Relaxed crystal structures

ErOBr (P4/nmm), relaxed in HSE06+D3:
{"group": "P4/nmm", "origin": 2, "cell": {"a": 3.762, "c": 7.994}, "sites": [["Er", "2c", 0.25, 0.25, 0.1387], ["O", "2a", 0.75, 0.25, 0], ["Br", "2c", 0.25, 0.25, 0.6606]]}

ErOI (P4/nmm), relaxed in HSE06+D3:
{"group": "P4/nmm", "origin": 2, "cell": {"a": 3.846, "c": 8.873}, "sites": [["Er", "2c", 0.25, 0.25, 0.1206], ["O", "2a", 0.75, 0.25, 0], ["I", "2c", 0.25, 0.25, 0.67]]}
